Relaxed structures from a DFT study of these cases:
- tetrakis(dimethylamido)hafnium adsorbed on a full inhibitor layer of hexafluoroacetylacetone (enol) (bound by Hhfac → C5HO2F6* + ½ H2; 2.5 per nm²) on bare Ru(0001)
- the reaction Hf(NMe2)4 → C8H23HfN4* + H* (by C-H scission; Hf(NMe2)4 = tetrakis(dimethylamido)hafnium) at a full inhibitor layer of hexafluoroacetylacetone (enol) (bound by Hhfac → C5HO2F6* + ½ H2; 2.5 per nm²) on bare Ru(0001)
- the reaction Hf(NMe2)4 → Hf(NMe2)3* + NMe2* (Hf(NMe2)4 = tetrakis(dimethylamido)hafnium) at a full inhibitor layer of hexafluoroacetylacetone (enol) (bound by Hhfac → C5HO2F6* + ½ H2; 2.5 per nm²) on bare Ru(0001)
- the reaction [C5HF6O2]* + Hf(NMe2)4 → NMe2* + [C5HF6O2]Hf(NMe2)3* (Hf(NMe2)4 = tetrakis(dimethylamido)hafnium) at a full inhibitor layer of hexafluoroacetylacetone (enol) (bound by Hhfac → C5HO2F6* + ½ H2; 2.5 per nm²) on bare Ru(0001)
- tetrakis(dimethylamido)hafnium adsorbed on a full inhibitor layer of hexafluoroacetylacetone (enol) (bound by Hhfac → C5HO2F6* + ½ H2; 2.5 per nm²), less one molecule per cell, on bare Ru(0001)
- the reaction Hf(NMe2)4 → C8H23HfN4* + H* (by C-H scission; Hf(NMe2)4 = tetrakis(dimethylamido)hafnium) at a full inhibitor layer of hexafluoroacetylacetone (enol) (bound by Hhfac → C5HO2F6* + ½ H2; 2.5 per nm²), less one molecule per cell, on bare Ru(0001)

They can include metastable forms and reference structures, such as a clean host or a free molecule. Learned potentials proposed many of the starting structures, and made any amorphous part.

A slab (C23F18H27HfN4O6Ru100), relaxed in r2SCAN+rVV10 with the first 50 atoms held:
179
Lattice="13.485 0 0 -6.7425 11.6784 0 0 0 27.5" pbc="T T F"
Ru 0 1.557 6
Ru 2.697 1.557 6
Ru 5.394 1.557 6
Ru 8.091 1.557 6
Ru 10.788 1.557 6
Ru -1.349 3.893 6
Ru 1.348 3.893 6
Ru 4.045 3.893 6
Ru 6.742 3.893 6
Ru 9.439 3.893 6
Ru -2.697 6.229 6
Ru 0 6.229 6
Ru 2.697 6.229 6
Ru 5.394 6.229 6
Ru 8.091 6.229 6
Ru -4.046 8.564 6
Ru -1.349 8.564 6
Ru 1.348 8.564 6
Ru 4.045 8.564 6
Ru 6.742 8.564 6
Ru -5.394 10.9 6
Ru -2.697 10.9 6
Ru 0 10.9 6
Ru 2.697 10.9 6
Ru 5.394 10.9 6
Ru 1.348 0.779 8.126
Ru 4.045 0.779 8.126
Ru 6.742 0.779 8.126
Ru 9.439 0.779 8.126
Ru 12.136 0.779 8.126
Ru 0 3.114 8.126
Ru 2.697 3.114 8.126
Ru 5.394 3.114 8.126
Ru 8.091 3.114 8.126
Ru 10.788 3.114 8.126
Ru -1.349 5.45 8.126
Ru 1.348 5.45 8.126
Ru 4.045 5.45 8.126
Ru 6.742 5.45 8.126
Ru 9.439 5.45 8.126
Ru -2.697 7.786 8.126
Ru 0 7.786 8.126
Ru 2.697 7.786 8.126
Ru 5.394 7.786 8.126
Ru 8.091 7.786 8.126
Ru -4.046 10.121 8.126
Ru -1.349 10.121 8.126
Ru 1.348 10.121 8.126
Ru 4.045 10.121 8.126
Ru 6.742 10.121 8.126
Ru -0.014 1.556 10.247
Ru -1.342 3.893 10.245
Ru 1.356 3.868 10.233
Ru 6.734 3.863 10.224
Ru 9.436 3.894 10.243
Ru -0.014 6.244 10.228
Ru 2.713 6.238 10.228
Ru 5.401 6.229 10.229
Ru 8.094 6.236 10.238
Ru -4.053 8.554 10.25
Ru 1.339 8.562 10.246
Ru -5.396 10.895 10.244
Ru 5.38 1.544 10.273
Ru 2.712 1.568 10.261
Ru 8.088 1.551 10.253
Ru 10.78 1.556 10.259
Ru 4.049 3.903 10.266
Ru -2.697 6.237 10.253
Ru -1.338 8.561 10.266
Ru 4.056 8.58 10.252
Ru 6.76 8.583 10.287
Ru -2.702 10.907 10.25
Ru -0.009 10.905 10.263
Ru 2.691 10.898 10.259
Ru 5.399 10.909 10.261
Ru 1.362 5.435 12.235
Ru 1.377 0.82 12.309
Ru 6.735 0.79 12.302
Ru 9.412 0.794 12.306
Ru 12.141 0.786 12.311
Ru 2.721 3.146 12.308
Ru 5.376 3.083 12.293
Ru 8.053 3.115 12.271
Ru 10.77 3.112 12.291
Ru -0.005 3.174 12.337
Ru -1.32 5.402 12.289
Ru 6.752 5.398 12.265
Ru 9.437 5.43 12.288
Ru 4.095 5.502 12.344
Ru -2.682 7.792 12.288
Ru 2.674 7.8 12.283
Ru 5.372 7.78 12.288
Ru -4.01 10.145 12.28
Ru -1.331 10.122 12.281
Ru 4.043 10.123 12.291
Ru 1.323 10.152 12.29
Ru 4.01 0.711 12.381
Ru 8.101 7.717 12.445
Ru 0.002 7.796 12.469
Ru 6.723 10.135 12.455
O -0.414 4.543 14.036
O 5.04 6.627 14.011
H 9.195 1.253 14.149
O -3.68 11.212 14.052
H 10.573 3.358 14.249
C 0.677 5.42 14.232
C 6.295 6.015 14.225
C 1.785 0.094 14.294
O 12.323 0.543 14.294
O 9.319 5.566 14.304
O 2.373 7.894 14.257
C -5.998 10.71 14.42
C 8.752 6.732 14.545
C 0.193 6.807 14.454
C 7.372 7.028 14.47
C 1.054 7.941 14.452
C 6.099 11.001 14.467
F -2.719 8.006 14.716
H 6.86 1.881 14.797
F 3.949 10.066 14.781
F 1.239 10.267 14.825
F 2.273 3.772 14.862
H 7.799 9.82 14.948
H 6.077 0.293 14.99
H -0.745 6.902 14.996
H 7.064 7.909 15.011
H 5.15 1.782 15.184
F 5.089 4.202 15.196
H 10.47 0.655 15.263
C 9.511 1.158 15.292
C 1.583 4.859 15.311
C 0.699 9.112 15.338
C 6.122 1.324 15.396
C 10.687 3.165 15.393
C 6.119 5.04 15.368
C -3.817 7.571 15.422
C 5.181 10.206 15.372
H 11.629 2.616 15.479
F 7.235 4.266 15.541
F -0.61 9.335 15.489
C 1.878 0.88 15.595
H 8.725 0.526 15.708
F 3.008 1.594 15.68
F 5.584 8.986 15.711
F 0.837 1.692 15.801
N 9.559 2.445 15.843
H 10.759 4.167 15.807
F 2.489 5.727 15.756
F -4.367 8.65 15.974
F 0.874 4.44 16.378
F -3.312 6.828 16.418
F 5.911 5.679 16.533
F 4.965 10.874 16.518
F 1.23 8.974 16.559
F 1.909 0.02 16.652
N 6.47 1.351 16.795
H -1.288 11.24 17.272
Hf 8.071 2.454 17.377
C 5.552 0.596 17.628
H 4.549 1.037 17.628
H 2.128 11.235 17.559
H 9.376 4.792 17.748
H 8.107 5.997 17.97
C 8.544 5.089 18.408
N 7.58 4.018 18.524
C 2.38 11.527 18.58
H 5.918 0.57 18.656
H 3.44 11.293 18.744
N 8.841 1.253 18.818
H 5.904 5.193 19.038
H 1.793 10.886 19.254
H 5.778 3.472 19.426
C 6.467 4.319 19.39
H 8.989 5.357 19.377
C 9.183 1.614 20.179
H 10.252 1.447 20.375
H 8.958 2.664 20.366
H 6.803 4.53 20.416
H 8.623 1.007 20.905

A slab (C23F18H27HfN4O6Ru100), relaxed in r2SCAN+rVV10 with the first 50 atoms held:
179
Lattice="13.485 0 0 -6.7425 11.6784 0 0 0 27.5" pbc="T T F"
Ru 0 1.557 6
Ru 2.697 1.557 6
Ru 5.394 1.557 6
Ru 8.091 1.557 6
Ru 10.788 1.557 6
Ru -1.349 3.893 6
Ru 1.348 3.893 6
Ru 4.045 3.893 6
Ru 6.742 3.893 6
Ru 9.439 3.893 6
Ru -2.697 6.229 6
Ru 0 6.229 6
Ru 2.697 6.229 6
Ru 5.394 6.229 6
Ru 8.091 6.229 6
Ru -4.046 8.564 6
Ru -1.349 8.564 6
Ru 1.348 8.564 6
Ru 4.045 8.564 6
Ru 6.742 8.564 6
Ru -5.394 10.9 6
Ru -2.697 10.9 6
Ru 0 10.9 6
Ru 2.697 10.9 6
Ru 5.394 10.9 6
Ru 1.348 0.779 8.126
Ru 4.045 0.779 8.126
Ru 6.742 0.779 8.126
Ru 9.439 0.779 8.126
Ru 12.136 0.779 8.126
Ru 0 3.114 8.126
Ru 2.697 3.114 8.126
Ru 5.394 3.114 8.126
Ru 8.091 3.114 8.126
Ru 10.788 3.114 8.126
Ru -1.349 5.45 8.126
Ru 1.348 5.45 8.126
Ru 4.045 5.45 8.126
Ru 6.742 5.45 8.126
Ru 9.439 5.45 8.126
Ru -2.697 7.786 8.126
Ru 0 7.786 8.126
Ru 2.697 7.786 8.126
Ru 5.394 7.786 8.126
Ru 8.091 7.786 8.126
Ru -4.046 10.121 8.126
Ru -1.349 10.121 8.126
Ru 1.348 10.121 8.126
Ru 4.045 10.121 8.126
Ru 6.742 10.121 8.126
Ru -0.011 1.557 10.246
Ru 10.78 1.561 10.25
Ru -1.339 3.896 10.236
Ru 1.355 3.87 10.232
Ru 6.724 3.867 10.214
Ru 9.439 3.896 10.243
Ru -0.013 6.244 10.228
Ru 2.712 6.238 10.23
Ru 5.403 6.229 10.229
Ru 8.093 6.236 10.24
Ru 1.34 8.56 10.243
Ru -5.397 10.893 10.246
Ru 2.691 10.898 10.243
Ru 5.379 1.546 10.27
Ru 2.71 1.567 10.261
Ru 8.091 1.552 10.254
Ru 4.048 3.9 10.265
Ru -2.698 6.24 10.254
Ru -4.054 8.553 10.253
Ru -1.339 8.561 10.268
Ru 4.057 8.579 10.254
Ru 6.759 8.585 10.289
Ru -2.702 10.906 10.253
Ru -0.012 10.902 10.262
Ru 5.398 10.907 10.258
Ru 1.36 5.434 12.239
Ru 1.375 0.821 12.31
Ru 6.741 0.783 12.3
Ru 9.406 0.782 12.294
Ru 12.134 0.794 12.305
Ru 2.723 3.144 12.309
Ru 5.377 3.076 12.295
Ru 8.062 3.1 12.286
Ru 10.775 3.105 12.282
Ru -0.016 3.172 12.34
Ru -1.33 5.396 12.294
Ru 6.751 5.393 12.266
Ru 9.443 5.43 12.294
Ru 4.095 5.497 12.343
Ru -2.68 7.791 12.292
Ru 2.676 7.805 12.286
Ru 5.375 7.775 12.293
Ru -4.011 10.144 12.285
Ru -1.329 10.122 12.285
Ru 4.036 10.133 12.29
Ru 1.326 10.163 12.288
Ru 4.014 0.711 12.385
Ru 8.106 7.708 12.47
Ru 0.003 7.801 12.475
Ru 6.714 10.143 12.462
H 9.413 2.348 13.35
O -0.42 4.554 14.043
O 5.03 6.59 14.015
O -3.696 11.211 14.059
C 0.675 5.431 14.234
C 6.294 5.99 14.235
C 1.774 0.102 14.301
O 12.324 0.597 14.3
O 9.306 5.566 14.308
O 2.376 7.917 14.262
C -6.024 10.73 14.426
C 8.738 6.746 14.53
C 0.197 6.822 14.455
C 7.35 7.023 14.474
C 1.057 7.959 14.458
C 6.078 11.046 14.472
F -2.71 7.951 14.789
F 3.898 10.192 14.79
F 2.253 3.777 14.892
F 1.249 10.281 14.898
H 6.848 1.982 15.01
H -0.74 6.917 14.999
H 7.027 7.897 15.021
H 7.757 9.835 14.956
H 6.287 0.31 15.143
H 10.59 1.133 15.111
F 5.137 4.145 15.217
H 5.144 1.649 15.276
C 1.574 4.875 15.319
C 6.109 5.042 15.399
C -3.852 7.568 15.438
C 0.697 9.116 15.363
C 5.137 10.273 15.37
F -0.615 9.338 15.499
C 1.874 0.883 15.603
C 6.151 1.325 15.551
H 8.836 0.755 15.656
C 9.692 1.429 15.653
F 3.006 1.595 15.69
H 11.638 2.936 15.746
F 7.262 4.318 15.67
H 10.508 4.317 15.727
F 5.501 9.036 15.691
F 0.837 1.696 15.823
F 2.487 5.742 15.754
F -4.393 8.671 15.952
N 9.642 2.519 16.323
C 10.8 3.41 16.263
F 0.857 4.48 16.395
F 5.822 5.707 16.531
F -3.434 6.818 16.478
F 4.947 10.94 16.527
F 1.204 8.943 16.595
F 1.91 0.016 16.659
N 6.389 1.367 16.982
H 11.104 3.681 17.276
H -1.059 11.094 17.37
H 4.489 0.695 17.622
Hf 7.821 2.621 17.616
C 5.551 0.445 17.726
H 2.037 11.539 17.833
H 9.035 4.93 18.053
H 7.769 6.143 18.198
N 7.177 4.167 18.698
C 8.162 5.227 18.66
H 5.813 0.477 18.785
C 9.006 0.158 18.86
H 10.083 0.017 19.023
N 8.601 1.532 19.117
H 5.488 5.375 19.054
H 5.292 3.658 19.433
C 5.996 4.491 19.459
H 1.731 11.137 19.52
H 8.544 5.478 19.659
C 8.831 1.894 20.501
H 6.243 4.7 20.51
H 8.506 2.917 20.684
H 9.895 1.812 20.764
H 8.279 1.229 21.18

A slab (C23F18H27HfN4O6Ru100), relaxed in r2SCAN+rVV10 with the first 50 atoms held:
179
Lattice="13.485 0 0 -6.7425 11.6784 0 0 0 27.5" pbc="T T F"
Ru 0 1.557 6
Ru 2.697 1.557 6
Ru 5.394 1.557 6
Ru 8.091 1.557 6
Ru 10.788 1.557 6
Ru -1.349 3.893 6
Ru 1.348 3.893 6
Ru 4.045 3.893 6
Ru 6.742 3.893 6
Ru 9.439 3.893 6
Ru -2.697 6.229 6
Ru 0 6.229 6
Ru 2.697 6.229 6
Ru 5.394 6.229 6
Ru 8.091 6.229 6
Ru -4.046 8.564 6
Ru -1.349 8.564 6
Ru 1.348 8.564 6
Ru 4.045 8.564 6
Ru 6.742 8.564 6
Ru -5.394 10.9 6
Ru -2.697 10.9 6
Ru 0 10.9 6
Ru 2.697 10.9 6
Ru 5.394 10.9 6
Ru 1.348 0.779 8.126
Ru 4.045 0.779 8.126
Ru 6.742 0.779 8.126
Ru 9.439 0.779 8.126
Ru 12.136 0.779 8.126
Ru 0 3.114 8.126
Ru 2.697 3.114 8.126
Ru 5.394 3.114 8.126
Ru 8.091 3.114 8.126
Ru 10.788 3.114 8.126
Ru -1.349 5.45 8.126
Ru 1.348 5.45 8.126
Ru 4.045 5.45 8.126
Ru 6.742 5.45 8.126
Ru 9.439 5.45 8.126
Ru -2.697 7.786 8.126
Ru 0 7.786 8.126
Ru 2.697 7.786 8.126
Ru 5.394 7.786 8.126
Ru 8.091 7.786 8.126
Ru -4.046 10.121 8.126
Ru -1.349 10.121 8.126
Ru 1.348 10.121 8.126
Ru 4.045 10.121 8.126
Ru 6.742 10.121 8.126
Ru -0.011 1.557 10.249
Ru -1.341 3.895 10.239
Ru 1.356 3.869 10.233
Ru 6.725 3.868 10.218
Ru 9.439 3.896 10.244
Ru -0.014 6.243 10.227
Ru 2.712 6.239 10.227
Ru 5.403 6.231 10.228
Ru 8.093 6.237 10.239
Ru -4.055 8.548 10.248
Ru 1.338 8.561 10.241
Ru -5.4 10.894 10.246
Ru -2.702 10.905 10.248
Ru 2.69 10.897 10.242
Ru 5.38 1.546 10.273
Ru 2.71 1.567 10.264
Ru 8.092 1.552 10.255
Ru 10.781 1.557 10.253
Ru 4.047 3.899 10.264
Ru -2.697 6.237 10.257
Ru -1.341 8.558 10.266
Ru 4.057 8.581 10.253
Ru 6.758 8.589 10.288
Ru -0.013 10.902 10.258
Ru 5.399 10.908 10.265
Ru 1.361 5.436 12.235
Ru 1.39 0.818 12.317
Ru 6.738 0.791 12.301
Ru 9.407 0.779 12.295
Ru 12.138 0.804 12.313
Ru 2.722 3.145 12.309
Ru 5.38 3.075 12.3
Ru 8.062 3.091 12.292
Ru 10.769 3.1 12.284
Ru -0.012 3.172 12.338
Ru -1.328 5.394 12.298
Ru 6.745 5.401 12.261
Ru 9.436 5.434 12.295
Ru 4.09 5.504 12.335
Ru -2.681 7.788 12.295
Ru 2.675 7.81 12.278
Ru 5.372 7.782 12.291
Ru -4.017 10.137 12.269
Ru -1.332 10.123 12.28
Ru 4.036 10.135 12.291
Ru 1.322 10.164 12.284
Ru 4.028 0.701 12.385
Ru 8.103 7.714 12.474
Ru 0.001 7.792 12.471
Ru 6.719 10.159 12.471
H 9.408 2.309 13.366
O 5.004 6.601 14.005
O -3.678 11.141 14.039
O -0.397 4.546 14.066
C 0.696 5.433 14.234
C 6.261 5.997 14.228
C 1.826 0.094 14.302
O 12.343 0.691 14.323
O 9.284 5.588 14.302
O 2.376 7.938 14.254
C 1.055 7.965 14.442
C 0.208 6.82 14.458
C 8.707 6.764 14.527
C 7.315 7.026 14.478
C -6.028 10.781 14.451
C 6.084 11.144 14.5
F -2.725 7.926 14.813
F 1.217 10.296 14.782
F 3.896 10.261 14.757
F 2.26 3.758 14.877
H 10.961 3.786 14.91
H -0.728 6.91 15.004
H 6.985 7.904 15.017
H 7.715 9.87 14.975
F 5.122 4.079 15.067
C 1.634 4.892 15.292
C 6.077 4.993 15.345
C 0.681 9.147 15.305
H 9.177 3.48 15.38
C -3.887 7.575 15.445
C 5.118 10.359 15.363
H 7.037 1.305 15.534
F -0.629 9.362 15.453
C 2.06 0.864 15.589
F 3.204 1.563 15.572
C 10.23 3.366 15.607
F 7.205 4.306 15.627
F 2.586 5.745 15.657
F 5.489 9.126 15.699
F 1.053 1.687 15.908
F -4.413 8.694 15.939
H -0.878 3.059 16.094
H 8.413 0.52 16.318
F 0.963 4.549 16.423
C 7.384 0.882 16.491
F 5.707 5.592 16.499
F -3.507 6.823 16.499
F 1.209 9.033 16.537
F 4.885 11.024 16.518
F -4.567 11.672 16.634
H 6.769 0.003 16.719
N 10.604 2.788 16.683
C -1.445 2.675 16.939
H 5.504 2.687 16.965
H 12.293 1.628 17.098
N 7.349 1.863 17.562
H -1.194 3.244 17.837
C 6.013 2.329 17.864
H 8.298 4.623 18.048
H 5.402 1.519 18.283
Hf 9.192 2.118 18.261
H 3.331 10.042 18.473
H 1.681 10.679 18.486
H 6.048 3.144 18.589
N 9.897 0.4 18.999
C 2.645 10.722 18.992
C 8.637 4.785 19.082
H 9.35 5.617 19.058
H 5.205 11.574 19.181
N 9.238 3.574 19.633
C 11.181 0.507 19.674
H 11.54 1.544 19.675
H 7.757 5.099 19.657
H 2.511 10.348 20.015
H 11.112 0.187 20.722
C 9.677 3.734 20.999
H 10.435 4.523 21.09
H 10.106 2.803 21.373
H 8.84 4.007 21.656
